Relaxed surfaces of SbAsK2 (P21/c)

Miller indices refer to the conventional cell with roughly a = 6.9 Å, b = 6.7 Å, c = 12.9 Å, beta = 115.2°. A slab's termination, or an adsorbate's site, needn't be the most stable one. Unless it was free, the lattice is the bulk crystal's, which may come from another functional.

A (100) slab (8 As, 16 K and 8 Sb atoms), relaxed in r2SCAN+rVV10:
32
Lattice="6.6289 0 0 0 13.0007 0 0 0 25.3487" pbc="T T F"
K 5.795 3.59 7.734
K 4.148 10.09 7.734
K 2.515 6.214 7.915
K 0.799 12.714 7.915
Sb 4.12 0.662 8.428
As 2.352 2.686 8.448
Sb 5.823 7.162 8.428
As 0.963 9.186 8.448
As 5.626 0.624 10.625
Sb 0.823 2.623 10.627
As 4.317 7.124 10.625
Sb 2.492 9.123 10.627
K 4.147 3.67 11.167
K 5.796 10.17 11.167
K 1.051 6.082 11.313
K 2.263 12.582 11.313
K 4.366 0.419 14.035
K 5.577 6.919 14.035
K 0.833 2.831 14.181
K 2.482 9.331 14.181
Sb 4.137 3.878 14.721
As 2.312 5.876 14.724
Sb 5.806 10.378 14.721
As 1.003 12.377 14.724
As 5.666 3.815 16.901
Sb 0.806 5.839 16.921
As 4.277 10.315 16.901
Sb 2.509 12.339 16.921
K 5.83 0.286 17.434
K 4.114 6.787 17.434
K 2.481 2.911 17.615
K 0.834 9.411 17.615

A (101) slab (12 As, 24 K and 12 Sb atoms), relaxed in r2SCAN+rVV10 with the first 26 atoms held:
48
Lattice="6.6289 0 0 0 17.2796 0 0 0 32.1376" pbc="T T F"
K 5.524 6.905 12.497
K 2.21 16.431 12.564
Sb 2.621 12.957 13.186
K 5.907 14.105 13.366
As 2.222 6.195 13.491
As 4.407 11.084 13.929
K 0.722 3.174 14.054
Sb 4.008 4.322 14.235
K 4.419 0.848 14.856
K 1.105 10.374 14.923
Sb 0.693 6.9 15.544
K 4.036 8.048 15.725
As 1.092 0.138 15.85
As 5.536 5.027 16.288
K 2.592 14.396 16.413
Sb 5.936 15.545 16.593
K 5.524 12.071 17.215
K 2.21 4.317 17.281
Sb 2.621 0.843 17.903
K 5.907 1.991 18.084
As 2.222 11.36 18.208
As 4.407 16.249 18.647
K 0.722 8.339 18.771
Sb 4.008 9.487 18.952
K 4.419 6.013 19.574
K 1.105 15.539 19.64
K 5.644 1.356 7.747
As 2.24 0.919 8.788
K 0.691 15.27 9.389
Sb 3.978 16.292 9.531
K 4.186 12.802 10.121
Sb 0.607 1.727 10.762
K 3.888 2.768 11.055
As 1.04 12.25 11.152
As 5.519 17.091 11.578
K 2.541 9.304 11.708
Sb 5.894 10.361 11.841
Sb 0.735 12.084 20.297
K 4.088 13.141 20.43
As 1.11 5.353 20.56
As 5.588 10.194 20.986
K 2.741 2.397 21.083
Sb 6.022 3.438 21.375
K 2.443 9.643 22.017
Sb 2.651 6.152 22.607
K 5.938 7.175 22.749
As 4.388 4.246 23.35
K 0.985 3.809 24.391

A (10-1) slab (8 As, 16 K and 8 Sb atoms), relaxed in r2SCAN+rVV10:
32
Lattice="6.6289 0 0 0 11.7181 0 0 0 30.9101" pbc="T T F"
K 0.475 2.776 7.89
Sb 3.802 2.915 8.84
K 5.556 5.715 9.946
As 2.138 4.642 10.044
K 1.924 0.402 10.587
As 5.421 1.693 10.576
K 2.55 7.816 11.311
Sb 0.579 3.328 11.779
Sb 5.882 8.411 12.194
K 3.937 3.857 12.793
K 4.404 11.36 13.222
As 1.066 10.096 13.271
As 4.393 7.165 14.026
K 1.048 5.957 14.089
K 0.743 1.555 14.824
Sb 2.599 8.892 15.068
Sb 4.03 2.091 15.842
K 5.886 9.428 16.086
K 5.581 5.026 16.821
As 2.236 3.818 16.884
As 5.563 0.887 17.639
K 2.225 11.341 17.688
K 2.692 7.126 18.117
Sb 0.747 2.572 18.716
Sb 6.05 7.655 19.131
K 4.079 3.167 19.599
As 1.208 9.29 20.334
K 4.705 10.581 20.323
As 4.49 6.341 20.866
K 1.073 5.268 20.964
Sb 2.827 8.068 22.07
K 6.154 8.207 23.02

A (001) slab (4 As, 8 K and 4 Sb atoms), relaxed in r2SCAN+rVV10:
16
Lattice="6.6289 0 0 0 6.9952 0 0 0 26.6647" pbc="T T F"
K 5.764 3.91 7.987
As 2.287 4.39 9.018
K 3.883 0.269 9.488
Sb 0.607 6.31 9.897
Sb 3.98 3.522 10.884
K 0.706 2.522 11.449
As 5.556 5.457 11.827
K 2.152 5.633 12.973
K 4.476 1.362 13.692
As 1.073 1.538 14.838
K 5.923 4.473 15.216
Sb 2.648 3.473 15.781
Sb 6.022 0.685 16.768
K 2.746 6.726 17.176
As 4.342 2.605 17.647
K 0.865 3.085 18.678
